Relaxed surfaces of Th2ZrO6 (C2/c)

Miller indices refer to the conventional cell with roughly a = 12.1 Å, b = 5.5 Å, c = 7.8 Å, beta = 108.7°. A slab's termination, or an adsorbate's site, needn't be the most stable one. Unless it was free, the lattice is the bulk crystal's, which may come from another functional.

A (11-2) slab (48 O, 16 Th and 8 Zr atoms), relaxed in r2SCAN:
72
Lattice="6.6722 0 0 -0.1128 11.5863 0 0 0 27.2938" pbc="T T F"
O 2.508 7.026 7.855
O 3.118 2.854 8.147
O 6.413 0.637 8.218
O 6.085 4.539 8.237
O 2.475 10.448 8.235
O 6.285 8.742 8.277
Th 0.599 6.653 8.843
Th 4.049 0.793 8.903
Th 0.756 2.738 8.9
Th 3.799 8.523 8.876
Zr 0.533 10.473 8.995
Zr 4.174 4.38 9.173
O 4.81 6.457 9.592
O 1.967 4.703 9.652
O 4.903 10.49 9.689
O 1.924 0.946 9.754
O 5.15 2.671 9.831
O 1.726 8.475 10.014
O 0.534 10.55 11.066
O 0.513 6.482 11.171
O 0.587 2.739 11.27
O 4.119 4.477 11.28
O 4.021 8.494 11.283
O 4.139 0.859 11.372
Th 1.764 4.661 12.031
Th 5.056 6.549 12.023
Zr 1.794 8.443 12.041
Th 5.079 10.432 12.035
Th 1.813 0.786 12.064
Zr 5.154 2.649 12.156
O 2.721 6.705 12.69
O 2.985 2.728 12.836
O 6.458 8.496 12.836
O 2.675 10.243 12.789
O 6.274 0.881 12.936
O 6.2 4.531 12.904
O 5.139 2.575 14.358
O 5.1 10.512 14.39
O 1.756 0.728 14.458
O 1.953 4.8 14.505
O 4.842 6.547 14.458
O 1.907 8.337 14.604
Zr 6.259 0.807 15.138
Th 2.928 2.67 15.23
Th 6.221 4.611 15.259
Zr 2.834 6.599 15.253
Th 6.245 8.494 15.271
Th 2.864 10.381 15.262
O 0.602 2.598 15.922
O 4.154 0.718 16.024
O 0.607 6.548 16.01
O 0.509 10.566 16.014
O 4.115 8.561 16.123
O 4.094 4.493 16.228
O 2.902 6.568 17.28
O 6.263 0.785 17.463
O 2.817 2.51 17.539
O 6.397 4.553 17.605
O 2.661 10.34 17.642
O 6.49 8.586 17.702
Zr 0.455 10.662 18.121
Zr 4.095 4.57 18.298
Th 3.985 0.719 18.394
Th 0.692 2.663 18.391
Th 0.83 6.52 18.418
Th 4.029 8.389 18.451
O 5.015 6.301 19.017
O 1.623 0.602 19.147
O 5 2.82 19.075
O 2.154 4.595 19.059
O 5.215 10.503 19.057
O 2.12 8.017 19.439

A (310) slab (48 O, 16 Th and 8 Zr atoms), relaxed in r2SCAN:
72
Lattice="7.8788 0 0 1.9952 9.9818 0 0 0 27.1572" pbc="T T F"
O 8.53 7.721 7.918
O 2.103 4.423 8.047
O 3.906 0.943 8.116
O 5.83 4.398 8.1
O 7.848 0.807 8.273
O 3.896 7.959 8.335
Th 5.916 2.108 8.837
Th 3.999 5.602 8.823
Th 7.989 5.601 8.783
Th 1.965 2.213 8.892
Zr 1.995 8.763 8.906
Zr 5.726 9.047 9.141
O 7.893 3.315 9.511
O 6.14 6.896 9.507
O 7.69 9.797 9.678
O 2.12 0.1 9.781
O 1.987 6.557 9.756
O 3.926 3.196 9.909
O 6.144 2.247 11.137
O 4.107 5.607 11.087
O 2.049 8.891 11.064
O 1.698 2.327 11.279
O 7.876 5.286 11.298
O 5.797 8.864 11.264
Zr 7.811 3.235 11.869
Zr 3.991 3.412 12.01
Th 2.027 6.628 12.045
Th 5.972 6.62 12.014
Th 7.894 9.955 11.963
Th 1.932 0.067 12.051
O 7.918 7.757 12.64
O 3.994 1.358 12.653
O 2.386 4.448 12.738
O 7.797 1.054 12.8
O 5.712 4.323 12.753
O 3.915 7.668 13.114
O 7.954 3.414 14.043
O 2.077 0.047 14.357
O 1.605 6.635 14.419
O 6.158 6.759 14.404
O 3.951 3.326 14.517
O 7.875 9.724 14.504
Th 7.942 1.034 15.106
Th 1.964 4.455 15.112
Th 5.897 4.463 15.143
Zr 7.879 7.67 15.147
Th 3.976 1.128 15.194
Zr 4.058 7.848 15.288
O 6.073 2.219 15.894
O 3.994 5.797 15.859
O 2.292 8.756 15.878
O 5.725 8.836 16.02
O 1.942 2.191 16.093
O 7.762 5.475 16.071
O 7.943 7.886 17.248
O 7.754 1 17.376
O 2.004 4.525 17.401
O 4.179 1.285 17.479
O 5.729 4.186 17.65
O 3.976 7.767 17.646
Zr 6.143 2.035 18.016
Zr 1.996 2.319 18.251
Th 7.871 5.481 18.335
Th 2.025 8.87 18.266
Th 5.953 8.975 18.321
Th 3.88 5.482 18.374
O 7.973 3.124 18.822
O 2.026 0.294 18.884
O 5.968 0.157 19.041
O 1.888 6.659 19.11
O 6.039 6.684 19.057
O 3.339 3.361 19.239

A (31-1) slab (48 O, 16 Th and 8 Zr atoms), relaxed in r2SCAN:
72
Lattice="8.6691 0 0 3.6429 8.8519 0 0 0 28.7722" pbc="T T F"
O 4.79 8.649 7.757
O 5.719 5.3 8.253
Th 6.527 7.44 8.258
O 8.214 5.879 8.822
O 6.383 1.917 8.914
Th 8.217 0.356 9.186
O 8.926 2.637 9.215
Zr 7.357 3.985 9.176
O 11.177 6.971 9.317
O 7.869 8.664 9.606
Th 4.037 5.302 9.906
O 3.398 2.954 9.986
O 5.363 7.333 10.176
Zr 4.962 1.626 10.37
O 5.807 3.878 10.468
Th 9.296 6.726 10.71
O 6.478 0.058 10.945
O 8.277 4.421 11.001
O 0.49 0.701 11.266
Th 1.453 2.881 11.285
O 2.193 5.103 11.284
O 3.048 1.087 11.989
Zr 5.752 8.096 12.111
O 4.642 5.717 12.211
O 7.404 6.761 12.313
O 5.626 2.096 12.365
Th 6.562 4.325 12.579
Th 7.427 0.526 13.026
O 10.311 6.986 13.135
O 8.414 2.704 13.293
O 4.234 8.026 13.45
O 2.312 3.588 13.487
Zr 3.096 5.512 13.6
Th 3.889 1.836 14.108
O 4.829 3.971 14.196
O 6.664 8.486 14.223
O 5.648 0.366 14.549
O 7.483 4.881 14.576
Th 8.423 7.015 14.664
Zr 9.216 3.34 15.172
O 8.078 0.826 15.323
O 10 5.264 15.285
O 3.898 6.148 15.479
O 2.001 1.866 15.637
Th 4.885 8.326 15.746
Th 5.75 4.527 16.193
O 6.686 6.756 16.407
O 4.908 2.091 16.46
O 7.67 3.135 16.561
Zr 6.56 0.756 16.662
O 9.264 7.765 16.783
O 10.119 3.749 17.488
Th 10.859 5.971 17.487
O 11.822 8.151 17.506
O 4.035 4.431 17.772
O 5.834 8.794 17.827
Th 3.016 2.126 18.062
O 6.505 4.974 18.304
Zr 7.35 7.226 18.402
O 6.949 1.519 18.596
O 8.914 5.898 18.786
Th 8.275 3.55 18.867
O 4.443 0.187 19.166
O 1.135 1.881 19.455
Zr 4.955 4.867 19.596
O 3.386 6.215 19.558
Th 4.095 8.496 19.586
O 5.929 6.935 19.858
O 4.098 2.973 19.951
Th 5.785 1.411 20.514
O 6.593 3.552 20.52
O 7.522 0.203 21.015
